Relaxed structures from a DFT study of an O vacancy near the interface of SiO2 on Si(110)

They can include metastable forms and reference structures, such as a clean host or a free molecule. Learned potentials proposed many of the starting structures, and made any amorphous part.

A periodic cell (H6O72Si152), relaxed in HSE06:
230
Lattice="10.8886 0 0 0 11.5491 0 -0.1241 0.8352 31.0585" pbc="T T T"
Si 1.51 0.323 0.646
Si 1.532 4.095 0.555
Si 7.975 6.09 0.645
Si 7.947 2.159 0.653
Si 2.874 6.046 0.697
Si 1.451 7.903 0.7
Si 2.734 9.874 0.732
Si 6.654 0.201 0.821
Si 2.921 2.203 0.794
Si 8.083 9.897 0.831
Si 6.695 4.135 0.862
Si 6.682 8.025 0.883
Si 0.037 4.115 2.449
Si 0.019 0.295 2.518
Si 9.514 2.199 2.459
Si 9.53 6.042 2.461
Si 0.002 7.961 2.572
Si 4.077 6.036 2.714
Si 4.001 9.886 2.716
Si 9.545 9.907 2.653
Si 5.37 0.241 2.761
Si 4.08 2.203 2.803
Si 5.418 4.123 2.795
Si 5.38 7.99 2.797
Si 1.303 0.281 4.522
Si 8.192 2.194 4.465
Si 1.297 4.122 4.483
Si 8.196 6.042 4.464
Si 1.307 7.963 4.545
Si 6.826 0.269 4.584
Si 2.65 2.203 4.624
Si 6.847 4.121 4.611
Si 2.659 6.04 4.568
Si 6.835 7.968 4.611
Si 2.644 9.897 4.598
Si 8.186 9.898 4.58
Si 9.505 2.194 6.427
Si 10.855 4.122 6.43
Si 9.505 6.048 6.431
Si 5.428 0.275 6.482
Si 10.861 0.274 6.464
Si 4.064 2.202 6.499
Si 5.437 4.122 6.495
Si 4.064 6.04 6.466
Si 5.429 7.967 6.498
Si 10.861 7.966 6.48
Si 4.063 9.896 6.481
Si 9.515 9.895 6.505
Si 1.349 0.271 8.381
Si 6.777 0.272 8.404
Si 2.704 2.199 8.408
Si 8.138 2.196 8.354
Si 1.341 4.122 8.355
Si 6.781 4.122 8.412
Si 2.708 6.043 8.387
Si 8.136 6.049 8.358
Si 1.351 7.968 8.393
Si 6.775 7.97 8.424
Si 2.71 9.895 8.409
Si 8.135 9.895 8.408
Si 4.057 2.197 10.327
Si 9.506 2.194 10.271
Si -0.028 4.125 10.275
Si 5.418 4.122 10.327
Si 4.061 6.047 10.312
Si 9.504 6.052 10.275
Si -0.016 7.971 10.315
Si 5.421 7.972 10.349
Si 4.06 9.894 10.341
Si 9.511 9.892 10.313
Si -0.022 11.818 10.3
Si 5.416 11.819 10.322
Si 2.677 2.195 12.228
Si 8.139 2.192 12.19
Si 1.33 4.13 12.201
Si 6.787 4.124 12.233
Si 2.696 6.051 12.223
Si 8.145 6.052 12.199
Si 8.156 9.893 12.235
Si 1.33 11.811 12.232
Si 6.788 11.808 12.229
Si 1.335 7.974 12.253
Si 6.786 7.981 12.271
Si 2.698 9.896 12.266
Si 4.067 2.179 14.117
Si 9.519 2.188 14.085
Si -0.031 4.121 14.118
Si 5.406 4.11 14.14
Si 4.08 6.067 14.124
Si 9.498 6.058 14.115
Si 5.416 11.819 14.141
Si -0.024 7.974 14.184
Si 5.415 7.993 14.201
Si 4.035 9.9 14.215
Si 9.496 9.888 14.169
Si -0.026 11.812 14.156
Si 1.456 4.101 15.943
Si 8.208 2.196 16.011
Si 6.785 4.09 16.037
Si 2.706 6.064 16.013
Si 8.067 6.051 15.976
Si 2.767 2.159 16.054
Si 1.29 7.965 16.15
Si 8.074 9.905 16.051
Si 1.319 11.844 16.094
Si 6.78 11.852 16.051
Si 6.702 7.988 16.182
Si 2.661 9.895 16.162
Si 0.171 4.193 17.843
Si 9.493 5.932 17.797
Si 9.635 2.327 17.907
Si 4.026 5.977 17.942
Si 4.119 2.178 17.992
Si 5.454 4.104 17.986
Si 10.663 7.962 17.995
Si 9.405 9.968 17.96
Si -0.05 11.821 18.031
Si 5.45 11.791 17.992
Si 5.266 7.938 18.137
Si 3.976 9.976 18.146
O 8.584 2.749 19.107
O 8.588 5.497 19.112
H 3.217 2.193 19.181
O 0.993 4.34 19.279
O 3.093 5.93 19.292
O 6.406 11.689 19.328
O 6.366 4.122 19.365
O 8.528 10.108 19.355
O 0.856 11.62 19.392
O 3.117 10.293 19.531
O 6.061 7.666 19.572
Si 7.949 4.122 19.687
Si 1.901 5.332 20.188
Si 0.277 7.924 20.276
Si 1.758 10.668 20.345
Si 7.409 10.837 20.259
O 1.047 9.274 20.734
O 1.042 6.573 20.761
H 9.847 7.937 20.932
Si 6.086 8.162 21.103
O 6.644 9.68 21.09
O 8.278 4.089 21.242
O 8.04 11.876 21.322
O 2.498 4.524 21.438
O 1.94 11.454 21.735
O 4.608 8.199 21.778
O 6.955 7.165 22.057
O 3.052 2.111 22.334
O 4.937 3.953 22.35
Si 3.338 3.689 22.503
Si 8.715 4.569 22.697
Si 7.678 0.813 22.82
O 6.575 1.982 22.843
O 9.171 6.129 22.759
Si 2.07 0.98 22.933
O 9.953 3.695 23.223
Si 8.087 7.237 23.233
O 0.69 1.664 23.429
Si 6.062 3.406 23.39
Si 4.432 8.337 23.381
O 8.41 8.829 23.357
O 9.017 1.264 23.57
O 7.355 4.361 23.569
O 7.026 11.139 23.616
O 3.231 9.327 23.752
Si 10.198 2.278 23.966
O 2.916 4.058 24.03
O 4.043 6.889 24.008
O 5.828 8.886 24.002
Si 7.244 9.656 24.158
O 2.715 11.816 24.239
H 0.496 9.214 24.563
O 0.865 10.08 24.733
O 5.321 3.318 24.836
O 7.825 6.84 24.804
Si 2.464 10.31 24.781
Si 3.861 3.827 25.332
O 10.118 2.545 25.569
Si 3.583 6.744 25.559
O 2.003 7.086 25.733
O 7.683 9.759 25.701
O 10.28 7.102 25.889
O 9.006 4.869 26.104
O 3.934 5.259 26.089
Si 8.789 6.466 26.053
O 3.227 2.709 26.291
O 3.038 10.097 26.287
O 4.432 7.854 26.356
H 7.114 12.063 26.65
Si 9.467 3.456 26.737
Si 0.757 7.113 26.763
Si 7.03 10.626 26.905
Si 4.188 9.28 27.08
O 5.493 10.202 27.07
O 8.144 7.047 27.421
O 8.17 2.795 27.453
O 1.371 1.344 27.624
Si 2.648 2.322 27.735
O 0.757 8.438 27.668
O 0.908 5.878 27.768
O 10.508 3.674 27.955
O 7.826 10.224 28.253
O 9.906 11.906 28.404
O 2.19 3.685 28.486
O 3.763 1.541 28.612
Si 0.815 4.523 28.618
O 3.882 8.87 28.619
O 7.431 4.965 28.733
Si 7.489 3.368 28.807
Si 7.431 6.561 28.788
Si 0.581 12.119 28.796
O 5.961 2.875 28.893
O 5.913 7.118 28.879
Si 0.289 9.298 28.945
Si 9.22 10.524 28.989
O 1.234 10.641 28.991
Si 4.766 7.975 29.644
Si 4.823 2.08 29.703
O 8.336 2.932 30.127
O 8.302 7.026 30.09
O 0.674 1.345 30.218
O 0.569 4.856 30.18
O 0.5 8.504 30.343
O 3.76 6.99 30.444
O 5.549 0.9 30.538
O 8.927 10.741 30.564
O 4.013 3.029 30.729
O 5.516 8.971 30.665
H 3.568 10.709 30.664
H 5.607 5.022 30.794

A periodic cell (H12O145Si304, charge +2), relaxed in HSE06:
461
Lattice="10.8886 11.5491 0 -10.8886 11.5491 0 -0.1241 0.8352 31.0585" pbc="T T T"
Si 1.472 4.068 0.511
Si -2.94 6.094 0.647
Si -9.343 11.828 0.641
Si 1.518 11.854 0.642
Si -2.961 13.717 0.645
Si 1.482 15.584 0.593
Si -2.932 17.639 0.648
Si 2.829 6.019 0.684
Si 1.422 7.893 0.66
Si 2.726 9.853 0.722
Si 1.581 19.426 0.748
Si -4.256 8.026 0.801
Si 6.686 8.044 0.85
Si -8.081 9.868 0.837
Si -2.866 9.929 0.78
Si 8.047 9.966 0.775
Si -4.284 11.781 0.834
Si 2.919 13.738 0.797
Si -7.993 13.757 0.772
Si 2.853 17.485 0.831
Si 6.562 11.745 0.891
Si -4.218 15.689 0.857
Si 6.689 15.689 0.894
Si 7.817 13.692 1.145
Si 0.048 0.251 2.519
Si 0.038 4.141 2.453
Si -1.378 6.045 2.462
Si -0.01 7.961 2.547
Si -0.003 11.829 2.496
Si -1.407 13.725 2.462
Si -0.006 15.636 2.466
Si -1.382 17.574 2.454
Si -0.022 19.494 2.499
Si -1.292 2.188 2.618
Si -1.38 9.891 2.604
Si -1.356 21.45 2.588
Si 4.052 6.033 2.699
Si 3.976 9.853 2.716
Si -5.487 7.977 2.773
Si 5.385 7.984 2.777
Si -6.834 9.889 2.794
Si -5.518 11.818 2.792
Si 5.303 11.787 2.834
Si 4.041 13.746 2.824
Si -6.84 13.756 2.792
Si -5.494 15.671 2.787
Si 4.127 17.549 2.768
Si 5.433 15.614 2.866
Si 1.3 4.131 4.49
Si -2.687 6.04 4.478
Si 1.286 7.956 4.536
Si 8.187 9.874 4.545
Si -9.574 11.815 4.534
Si 1.276 11.812 4.512
Si -2.706 13.742 4.476
Si 1.275 15.665 4.488
Si -2.703 17.584 4.465
Si 1.301 19.502 4.495
Si 2.66 6.05 4.571
Si -4.045 7.962 4.601
Si 6.822 7.955 4.605
Si -8.245 9.879 4.625
Si -2.703 9.897 4.561
Si 2.625 9.887 4.603
Si -4.06 11.82 4.603
Si 6.821 11.79 4.606
Si 2.612 13.741 4.639
Si 8.178 13.718 4.567
Si -8.248 13.752 4.623
Si -4.059 15.665 4.602
Si 2.653 17.572 4.581
Si 6.869 15.662 4.661
Si -0.028 4.123 6.438
Si -1.381 6.045 6.443
Si -1.387 13.742 6.434
Si -0.041 15.671 6.441
Si -1.393 17.592 6.43
Si -0.02 0.252 6.472
Si -1.357 2.18 6.489
Si 4.061 6.04 6.47
Si -5.46 7.96 6.491
Si -0.031 7.966 6.481
Si 5.426 7.964 6.501
Si -6.825 9.887 6.502
Si -1.382 9.891 6.496
Si 4.05 9.885 6.485
Si -5.466 11.819 6.491
Si -0.038 11.817 6.465
Si 5.417 11.809 6.498
Si -6.827 13.749 6.497
Si 4.054 13.739 6.498
Si -5.456 15.669 6.494
Si 5.422 15.664 6.515
Si 4.056 17.588 6.479
Si -0.026 19.502 6.451
Si -1.375 21.43 6.48
Si 1.348 4.12 8.362
Si -2.756 6.045 8.362
Si 2.709 6.044 8.392
Si -4.114 7.966 8.419
Si 1.349 7.966 8.394
Si 6.772 7.968 8.426
Si -8.177 9.885 8.423
Si -2.758 9.892 8.402
Si 2.705 9.892 8.416
Si 8.136 9.886 8.392
Si -9.531 11.812 8.388
Si -4.114 11.819 8.409
Si 1.344 11.817 8.382
Si 6.777 11.811 8.411
Si -8.183 13.744 8.408
Si -2.754 13.743 8.361
Si 2.7 13.743 8.412
Si 8.131 13.739 8.386
Si -4.11 15.669 8.412
Si 1.341 15.668 8.36
Si 6.779 15.667 8.425
Si -2.757 17.596 8.359
Si 2.704 17.59 8.398
Si 1.348 19.514 8.377
Si -1.377 2.192 10.292
Si -0.025 4.124 10.277
Si 4.064 6.047 10.316
Si -1.382 6.05 10.274
Si -5.465 7.969 10.349
Si -0.017 7.97 10.315
Si -6.824 9.891 10.348
Si -1.378 9.891 10.308
Si 4.059 9.892 10.346
Si -10.908 11.814 10.301
Si -5.47 11.818 10.328
Si -0.024 11.816 10.302
Si 5.416 11.815 10.328
Si -6.828 13.744 10.327
Si -1.383 13.742 10.277
Si 4.058 13.742 10.329
Si -5.469 15.67 10.328
Si -0.029 15.672 10.278
Si 5.415 15.668 10.336
Si -1.385 17.6 10.272
Si 4.063 17.596 10.318
Si -0.016 19.517 10.303
Si -1.376 21.439 10.299
Si 5.421 7.972 10.354
Si 1.335 4.13 12.201
Si -2.741 6.052 12.195
Si 2.699 6.052 12.225
Si -2.728 9.895 12.233
Si 8.16 9.893 12.222
Si -9.554 11.812 12.231
Si -4.095 11.81 12.232
Si 1.33 11.811 12.235
Si 6.792 11.807 12.23
Si -8.208 13.744 12.227
Si -2.745 13.743 12.199
Si 2.676 13.743 12.228
Si 8.142 13.741 12.206
Si -4.097 15.674 12.234
Si 1.332 15.678 12.202
Si 6.792 15.673 12.236
Si -2.742 17.603 12.195
Si 2.697 17.6 12.225
Si 1.339 19.523 12.242
Si -4.096 7.981 12.269
Si 1.338 7.975 12.252
Si 6.789 7.982 12.276
Si -8.189 9.896 12.267
Si 2.698 9.897 12.272
Si -1.364 2.191 14.1
Si -0.025 4.124 14.117
Si -1.381 6.061 14.104
Si 4.087 6.071 14.124
Si -5.466 11.822 14.142
Si 5.418 11.819 14.138
Si -6.814 13.733 14.114
Si -1.365 13.741 14.097
Si 4.07 13.729 14.114
Si -5.477 15.664 14.141
Si -0.027 15.673 14.12
Si 5.408 15.66 14.137
Si -1.385 17.61 14.107
Si 4.088 17.618 14.121
Si -5.468 7.994 14.198
Si -0.017 7.977 14.184
Si 5.42 7.995 14.21
Si -6.844 9.904 14.21
Si -1.386 9.891 14.167
Si 4.04 9.902 14.221
Si -0.022 11.815 14.163
Si -0.019 19.524 14.173
Si -1.385 21.439 14.151
Si -0.021 23.364 14.154
Si 1.468 4.11 15.938
Si 1.466 15.656 15.942
Si -2.814 6.054 15.957
Si 2.72 6.072 16.017
Si -2.809 9.908 16.046
Si 8.077 9.904 16.025
Si 6.783 11.851 16.043
Si 8.206 13.748 16.024
Si -2.676 13.753 16.027
Si -4.098 15.646 16.039
Si 6.79 15.644 16.03
Si -2.814 17.606 15.967
Si 2.719 17.617 16.012
Si 1.303 7.971 16.148
Si 1.325 11.849 16.102
Si -9.558 11.852 16.087
Si -4.101 11.856 16.05
Si -8.113 13.717 16.05
Si 2.771 13.713 16.052
Si 1.308 19.517 16.133
Si -4.176 7.988 16.177
Si 6.707 7.989 16.196
Si -8.218 9.901 16.15
Si 2.67 9.902 16.172
Si 0.174 4.199 17.83
Si -1.383 5.947 17.769
Si 0.181 15.748 17.842
Si -1.379 17.493 17.778
Si -1.254 2.341 17.919
Si -1.248 13.89 17.927
Si 4.038 17.531 17.945
Si -1.462 21.513 17.916
Si 4.037 5.986 17.951
Si -0.215 7.97 17.988
Si -1.477 9.973 17.955
Si -5.432 11.799 17.99
Si -0.049 11.829 18.039
Si 5.457 11.795 17.988
Si -6.762 13.735 17.991
Si 4.127 13.731 17.987
Si -5.425 15.661 17.991
Si 5.459 15.657 17.977
Si -0.202 19.516 17.975
Si -0.048 23.379 18.016
Si -5.604 7.939 18.137
Si -6.896 9.972 18.128
Si 5.278 7.943 18.17
Si 3.982 9.98 18.165
O -2.309 5.532 19.074
O -2.272 14.33 19.146
O 8.62 14.334 19.145
O -2.299 17.079 19.088
H -7.668 13.743 19.176
H 3.225 13.745 19.176
O 0.995 4.34 19.267
O 3.09 5.94 19.292
O -2.361 10.106 19.349
O 8.532 10.073 19.301
O -4.47 11.711 19.326
O 6.443 11.713 19.305
O 1.005 15.897 19.278
O 3.109 17.484 19.298
O -10.027 11.616 19.374
O 0.851 11.614 19.404
O -4.507 15.682 19.366
O 6.375 15.679 19.353
O -7.771 10.263 19.509
O 3.115 10.293 19.548
O -4.815 7.685 19.584
O 6.048 7.674 19.621
Si -2.933 4.165 19.677
Si -2.925 15.712 19.69
Si 1.899 5.329 20.179
Si 7.452 10.844 20.21
Si -3.467 10.856 20.25
Si 1.91 16.889 20.187
Si 0.273 7.912 20.271
Si -9.125 10.657 20.314
Si 0.28 19.475 20.261
Si 1.749 10.657 20.353
O 1.039 9.261 20.744
O 1.035 20.831 20.74
O 1.034 6.559 20.763
O 1.051 18.13 20.757
H -1.048 7.924 20.927
H -1.043 19.48 20.911
Si -4.793 8.2 21.104
Si 6.111 8.214 21.136
O -4.24 9.715 21.099
O 6.683 9.721 21.078
O -2.628 4.214 21.236
O 8.148 11.87 21.245
O -2.6 15.742 21.248
O -2.817 11.883 21.314
O 2.502 4.505 21.419
O 2.504 16.085 21.446
O -8.914 11.45 21.701
O -6.274 8.233 21.78
O 4.653 8.286 21.845
O 1.901 11.425 21.763
O -3.935 7.235 22.103
O -3.894 18.806 22.119
O 3.056 13.639 22.274
O -7.752 13.654 22.315
O 4.953 15.492 22.319
O -5.925 15.551 22.331
Si -7.515 15.247 22.476
Si 3.356 15.213 22.468
Si -2.173 4.625 22.702
Si 7.746 12.371 22.724
O 6.668 13.562 22.69
Si -2.159 16.188 22.711
O -1.731 6.187 22.842
Si -3.194 12.396 22.797
O -4.269 13.588 22.787
O -1.697 17.744 22.829
Si -8.767 12.539 22.875
Si 2.066 12.539 22.917
O -0.925 3.717 23.155
O -0.932 15.28 23.215
O 0.741 1.688 23.347
Si -2.827 7.294 23.295
Si 6.103 14.926 23.321
Si -2.78 18.856 23.306
Si -6.474 8.336 23.374
Si 4.474 8.395 23.448
O 0.694 13.243 23.418
Si -4.796 14.995 23.363
O -2.532 8.892 23.487
O 7.04 11.175 23.513
O 9.076 12.805 23.51
O -2.441 20.445 23.499
O -3.526 4.362 23.578
O -3.888 11.199 23.607
O -1.856 12.827 23.568
O -3.518 15.959 23.581
O -7.741 9.251 23.741
O 3.269 9.379 23.826
Si -0.646 2.297 23.875
O 2.938 4.051 24.005
O 4.07 6.929 24.023
Si -0.688 13.862 23.951
O 2.953 15.527 24.018
O 4.118 18.411 23.992
O 5.857 8.949 24.113
O -5.148 8.97 24.074
Si -3.723 9.74 24.22
H 0.445 9.724 24.195
Si 7.258 9.764 24.223
O -8.171 11.779 24.187
O 2.698 11.847 24.241
H 0.326 21.291 24.238
Si -8.431 10.294 24.756
O 5.362 14.711 24.758
O -5.542 14.859 24.805
O -3.134 6.876 24.851
Si 2.501 10.359 24.854
O -3.068 18.431 24.863
O 0.936 9.967 24.98
O 0.898 21.513 24.973
Si 3.927 15.24 25.286
Si -6.997 15.374 25.3
O -0.696 2.549 25.484
Si 3.528 6.715 25.536
Si 3.565 18.109 25.477
O 1.918 6.914 25.648
O -0.774 14.127 25.558
O 1.959 18.295 25.563
O -3.413 9.924 25.799
O 7.635 10.082 25.765
O -1.738 4.911 25.955
O -0.718 7.255 26.019
O 4.057 16.68 26.027
O -0.617 18.715 25.967
O 3.96 5.249 26.065
Si -2.137 6.469 26.06
H 6.177 12.151 26.087
O -1.857 16.459 26.139
Si -2.102 18.053 26.103
O -7.737 10.12 26.242
O 3.3 14.157 26.286
O -7.623 14.252 26.264
O -6.654 7.674 26.45
O 4.27 7.845 26.401
O 3.117 10.222 26.353
H -4.828 11.979 26.38
Si -1.423 3.47 26.588
Si 0.731 7.083 26.727
Si -1.427 15.021 26.735
Si 0.817 18.572 26.67
Si 6.714 10.972 26.773
Si -4.25 10.746 26.915
Si -6.808 9.123 27.071
O 8.026 14.424 27.082
Si 4.137 9.258 27.162
O 5.541 10.009 27.286
O -2.932 6.781 27.435
O -2.735 14.359 27.437
O -5.428 9.769 27.476
O -2.766 18.635 27.455
O 1.176 19.932 27.486
O -9.469 12.846 27.553
O 1.353 12.882 27.578
O 0.737 5.807 27.71
O 1.028 8.338 27.687
Si 2.639 13.837 27.708
Si -8.239 13.875 27.688
O 0.89 17.44 27.803
O -0.519 3.588 27.939
O -0.387 15.212 27.964
O 7.515 11.454 28.085
O -3.367 11.03 28.217
O 10.04 11.88 28.332
O 2.093 3.659 28.42
O -0.997 12.081 28.403
O 2.196 15.231 28.413
O -1.203 9.473 28.487
Si 0.698 4.464 28.569
O -7.139 13.115 28.606
Si 7.413 14.674 28.559
Si 0.817 16.055 28.61
O -7.408 8.708 28.669
O 3.786 8.832 28.689
Si -10.185 12.006 28.722
O 3.677 13.032 28.663
O 5.84 14.389 28.724
O -3.465 16.522 28.732
Si -3.542 6.308 28.834
Si 0.36 9.21 28.847
O -9.367 10.606 28.799
Si 0.569 12.146 28.776
Si -3.408 14.925 28.797
Si -3.476 18.118 28.804
Si 1.706 20.58 28.829
O -5.114 6.857 28.907
O 1.123 10.635 28.939
Si -1.935 10.86 28.889
O -4.936 14.431 28.892
O -4.998 18.661 28.9
O -3.346 4.693 28.959
Si 8.621 12.017 29.085
O 8.227 13.582 29.502
Si -6.207 7.763 29.686
Si 4.733 7.951 29.666
Si 4.764 13.647 29.676
Si -6.091 13.668 29.7
O 0.486 4.782 30.148
O -2.695 6.921 30.077
O -2.568 14.48 30.121
O -2.594 18.566 30.104
O -10.145 12.698 30.186
O 0.729 12.901 30.199
O 0.597 16.375 30.181
O 1.081 20.002 30.172
O 0.45 8.533 30.311
O 8.719 11.109 30.417
O 3.764 6.938 30.476
O -2.059 10.884 30.493
O 3.665 18.394 30.495
O -5.453 8.866 30.561
O -5.414 12.484 30.569
O 5.545 12.541 30.563
O 5.487 8.971 30.665
H -7.276 10.678 30.739
H 3.559 10.707 30.652
O -6.916 14.638 30.694
O 3.988 14.629 30.698
H 5.6 16.413 30.838
H -5.291 16.572 30.778
